Relaxed structures from a DFT study of C on Si's site next to interstitial Cu in SiO2 (P3221)

They can include metastable forms, forms that only their symmetry keeps from distorting, and reference structures, such as a clean host or a free molecule. Many lattices were held, and may come from another functional. Learned potentials proposed many of the starting structures, and made any amorphous part.

A supercell with the defect (1 C, 1 Cu, 48 O and 23 Si atoms, charge +2, net moment 1 μB), relaxed in r2SCAN:
73
Lattice="0 -8.5203 -5.416 0 8.5203 -5.416 9.8384 0 -5.416" pbc="T T T"
O 8.179 0.619 -13.873
O 6.271 -1.077 -13.283
O 8.8 3.092 -13.309
Si 7.303 0.014 -12.665
Si 9.693 4.244 -12.625
O 9.179 -3.11 -12.086
O 8.685 5.35 -12.009
O 6.467 1.152 -11.896
O 8.272 -0.719 -11.604
O 5.768 3.669 -11.475
O 3.198 -0.574 -11.395
Si 3.748 -1.954 -10.76
Si 8.788 -2.01 -10.827
Si 6.22 2.285 -10.791
Si 8.641 6.399 -10.793
O 7.652 -5.979 -10.216
O 5.225 -1.739 -10.161
O 2.729 2.605 -10.24
O 7.672 -2.625 -9.855
O 7.585 2.59 -9.915
O 0.268 1.812 -9.82
O 5.155 1.808 -9.68
O 2.765 -2.507 -9.588
O 7.589 5.909 -9.63
Si 8.679 -6.5 -9.088
Si 6.265 -2.34 -9.074
Si 3.685 2.035 -9.066
Si 6.146 6.387 -9.063
Si 1.328 -2.285 -8.921
Si 8.736 1.848 -8.938
O 5.716 -3.728 -8.467
O 3.164 0.64 -8.459
O 8.235 0.411 -8.412
O 5.638 4.939 -8.402
Cu 7.258 3.887 -8.2
O 1.037 -3.7 -7.996
O 3.728 3.156 -7.885
O 3.875 -5.45 -7.825
O 6.408 -1.307 -7.843
O 1.298 -1.109 -7.84
O 8.74 2.955 -7.763
Si 4.81 -4.274 -7.24
Si 7.296 -0.13 -7.201
Si 2.272 0.045 -7.249
Si 4.65 4.274 -7.221
C 0.374 -3.86 -6.907
O 1.426 -7.235 -6.719
O 3.874 -3.114 -6.605
O 6.363 1.06 -6.627
O 1.366 1.214 -6.631
O 3.813 5.417 -6.502
O 5.839 3.59 -6.327
O 3.204 -0.603 -6.106
O 0.774 -4.677 -6.018
O 8.186 -0.691 -5.96
O 0.729 3.665 -5.98
Si 1.308 -6.199 -5.502
Si 3.743 -1.975 -5.465
Si 6.25 2.214 -5.502
Si 1.278 2.263 -5.411
O 5.195 -1.656 -4.822
O 0.347 -1.749 -4.703
O 2.703 2.52 -4.713
O 0.226 6.457 -4.63
O 5.175 1.821 -4.383
O 2.795 -2.498 -4.257
O 0.263 1.647 -4.314
Si 3.768 2 -3.618
Si 1.364 -2.253 -3.545
O 3.342 0.579 -2.973
O 0.833 -3.634 -2.911
O 1.419 -1.123 -2.4
Si 2.358 0.044 -1.809

A supercell with the defect (1 C, 1 Cu, 48 O and 23 Si atoms, charge +2, net moment 1 μB), relaxed in HSE06:
73
Lattice="0 -8.5203 -5.416 0 8.5203 -5.416 9.8384 0 -5.416" pbc="T T T"
O 8.178 0.635 -13.866
O 6.281 -1.068 -13.298
O 8.814 3.105 -13.324
Si 7.308 0.016 -12.668
Si 9.704 4.245 -12.628
O 9.189 -3.117 -12.071
O 8.697 5.338 -11.998
O 6.47 1.135 -11.886
O 8.278 -0.731 -11.622
O 5.775 3.651 -11.488
O 3.199 -0.588 -11.397
Si 3.745 -1.961 -10.754
Si 8.785 -2.01 -10.828
Si 6.213 2.272 -10.793
Si 8.64 6.388 -10.789
O 7.633 -5.974 -10.204
O 2.708 2.61 -10.227
O 5.211 -1.736 -10.143
O 7.658 -2.618 -9.871
O 7.558 2.579 -9.898
O 5.132 1.805 -9.7
O 2.751 -2.511 -9.595
O 7.578 5.901 -9.637
Si 8.674 -6.491 -9.092
Si 6.264 -2.334 -9.072
Si 3.677 2.043 -9.069
Si 6.144 6.392 -9.064
Si 1.325 -2.283 -8.916
Si 8.728 1.856 -8.937
O 5.725 -3.719 -8.459
O 3.166 0.654 -8.453
O 8.245 0.423 -8.394
O 5.652 4.95 -8.384
Cu 7.273 3.902 -8.199
O 1.041 -3.686 -7.979
O 3.735 3.171 -7.9
O 3.883 -5.442 -7.835
O 6.424 -1.302 -7.849
O 1.306 -1.1 -7.848
O 8.752 2.972 -7.781
Si 2.28 0.045 -7.251
Si 4.821 -4.277 -7.243
Si 7.309 -0.132 -7.196
Si 4.657 4.273 -7.219
C 0.38 -3.86 -6.899
O 1.439 -7.241 -6.713
O 3.888 -3.124 -6.598
O 6.373 1.046 -6.611
O 1.379 1.205 -6.621
O 3.828 5.407 -6.487
O 5.842 3.57 -6.344
O 3.216 -0.615 -6.124
O 0.778 -4.686 -6.028
O 8.192 -0.706 -5.962
O 0.741 3.655 -5.994
Si 1.301 -6.204 -5.505
Si 3.742 -1.982 -5.471
Si 6.243 2.207 -5.502
Si 1.271 2.256 -5.41
O 5.183 -1.663 -4.813
O 0.329 -1.742 -4.689
O 2.682 2.514 -4.692
O 0.212 6.449 -4.611
O 0.247 -6.712 -4.424
O 5.156 1.823 -4.399
O 2.778 -2.493 -4.278
O 0.237 1.648 -4.336
Si 3.763 2.003 -3.615
Si 1.36 -2.243 -3.548
O 3.357 0.586 -2.956
O 0.838 -3.617 -2.903
O 1.432 -1.112 -2.41
Si 2.369 0.044 -1.805

A supercell with the defect (1 C, 1 Cu, 48 O and 23 Si atoms, charge +2, net moment 1 μB), relaxed in PBEsol:
73
Lattice="0 -8.5203 -5.416 0 8.5203 -5.416 9.8384 0 -5.416" pbc="T T T"
O 8.167 0.592 -13.893
O 6.251 -1.099 -13.258
O 8.785 3.07 -13.283
Si 7.29 0.01 -12.663
Si 9.686 4.242 -12.627
O 9.183 -3.086 -12.107
O 8.67 5.364 -12.033
O 6.449 1.168 -11.912
O 8.268 -0.696 -11.58
O 5.758 3.695 -11.459
O 3.203 -0.551 -11.378
Si 8.796 -2.005 -10.825
Si 3.757 -1.944 -10.756
Si 6.215 2.298 -10.79
Si 8.649 6.405 -10.798
O 2.747 2.625 -10.257
O 7.682 -5.969 -10.234
O 5.249 -1.723 -10.176
O 7.601 2.611 -9.926
O 7.691 -2.646 -9.843
O 0.294 1.79 -9.793
O 5.169 1.801 -9.658
O 2.789 -2.515 -9.568
O 7.606 5.906 -9.621
Si 8.686 -6.514 -9.084
Si 6.272 -2.348 -9.074
Si 3.682 2.031 -9.064
Si 6.151 6.381 -9.066
Si 1.335 -2.296 -8.918
Si 8.74 1.852 -8.932
O 5.708 -3.748 -8.486
O 3.151 0.621 -8.479
O 8.235 0.4 -8.428
O 5.621 4.918 -8.434
Cu 7.22 3.859 -8.209
O 1.04 -3.727 -8.003
O 3.704 3.141 -7.861
O 3.854 -5.46 -7.808
O 6.401 -1.322 -7.825
O 1.279 -1.124 -7.82
O 8.719 2.965 -7.747
Si 4.797 -4.269 -7.243
Si 7.295 -0.129 -7.201
Si 2.257 0.047 -7.249
Si 4.642 4.273 -7.224
C 0.358 -3.868 -6.916
O 1.409 -7.231 -6.734
O 3.856 -3.092 -6.625
O 6.348 1.067 -6.641
O 1.339 1.228 -6.649
O 3.8 5.429 -6.513
O 5.851 3.611 -6.322
O 3.198 -0.573 -6.085
O 0.738 -4.683 -6.007
O 0.727 3.69 -5.961
O 8.197 -0.666 -5.95
Si 1.31 -6.2 -5.5
Si 3.746 -1.96 -5.465
Si 6.263 2.221 -5.502
Si 1.284 2.274 -5.413
O 5.214 -1.635 -4.84
O 0.369 -1.731 -4.712
O 2.73 2.531 -4.74
O 0.252 6.459 -4.653
O 5.202 1.82 -4.361
O 0.288 1.65 -4.29
O 2.818 -2.505 -4.239
Si 3.773 1.996 -3.618
Si 1.37 -2.262 -3.542
O 3.337 0.561 -2.99
O 0.83 -3.662 -2.934
O 1.407 -1.144 -2.372
Si 2.353 0.042 -1.807

A supercell with the defect (1 C, 1 Cu, 48 O and 23 Si atoms, charge +2, net moment 1 μB), relaxed in RPBE:
73
Lattice="0 -8.5203 -5.416 0 8.5203 -5.416 9.8384 0 -5.416" pbc="T T T"
O 8.173 0.569 -13.9
O 8.757 3.057 -13.259
O 6.23 -1.108 -13.243
Si 7.275 0.011 -12.666
Si 9.669 4.236 -12.614
O 9.171 -3.076 -12.114
O 6.401 1.176 -11.957
O 8.65 5.373 -12.038
O 8.252 -0.671 -11.555
O 5.77 3.716 -11.454
O 3.197 -0.525 -11.366
Si 8.789 -1.991 -10.812
Si 3.754 -1.933 -10.766
Si 6.232 2.301 -10.811
Si 8.648 6.425 -10.804
O 2.776 2.615 -10.268
O 7.694 -5.972 -10.242
O 5.26 -1.712 -10.202
O 7.663 2.578 -10.004
O 7.695 -2.656 -9.826
O 0.315 1.795 -9.763
O 2.803 -2.517 -9.562
O 5.214 1.809 -9.643
O 7.616 5.919 -9.609
Si 8.687 -6.521 -9.076
Si 6.26 -2.347 -9.077
Si 3.711 2.023 -9.064
Si 6.143 6.379 -9.062
Si 8.764 1.812 -8.969
Si 1.339 -2.283 -8.927
O 5.689 -3.755 -8.5
O 8.223 0.368 -8.459
O 3.197 0.596 -8.487
O 5.616 4.91 -8.427
Cu 7.271 3.876 -8.225
O 1.046 -3.727 -8.006
O 3.698 3.131 -7.853
O 3.846 -5.478 -7.789
O 6.362 -1.319 -7.817
O 1.271 -1.106 -7.828
O 8.751 2.919 -7.773
Si 2.27 0.056 -7.258
Si 4.787 -4.27 -7.239
Si 7.274 -0.121 -7.213
Si 4.628 4.273 -7.207
C 0.368 -3.852 -6.907
O 1.379 -7.222 -6.733
O 6.329 1.09 -6.661
O 1.359 1.264 -6.689
O 3.832 -3.094 -6.623
O 3.765 5.447 -6.537
O 5.802 3.632 -6.248
O 3.189 -0.561 -6.069
O 0.749 -4.656 -5.982
O 8.19 -0.642 -5.954
O 0.71 3.701 -5.93
Si 1.321 -6.194 -5.488
Si 3.737 -1.958 -5.456
Si 6.253 2.22 -5.485
Si 1.305 2.277 -5.418
O 5.219 -1.632 -4.848
O 2.763 2.549 -4.756
O 0.371 -1.719 -4.707
O 0.265 6.485 -4.675
O 0.335 1.593 -4.297
O 5.225 1.768 -4.322
O 2.819 -2.508 -4.217
Si 3.777 1.982 -3.613
Si 1.361 -2.269 -3.526
O 3.304 0.543 -3.005
O 0.82 -3.684 -2.934
O 1.374 -1.16 -2.338
Si 2.327 0.042 -1.801
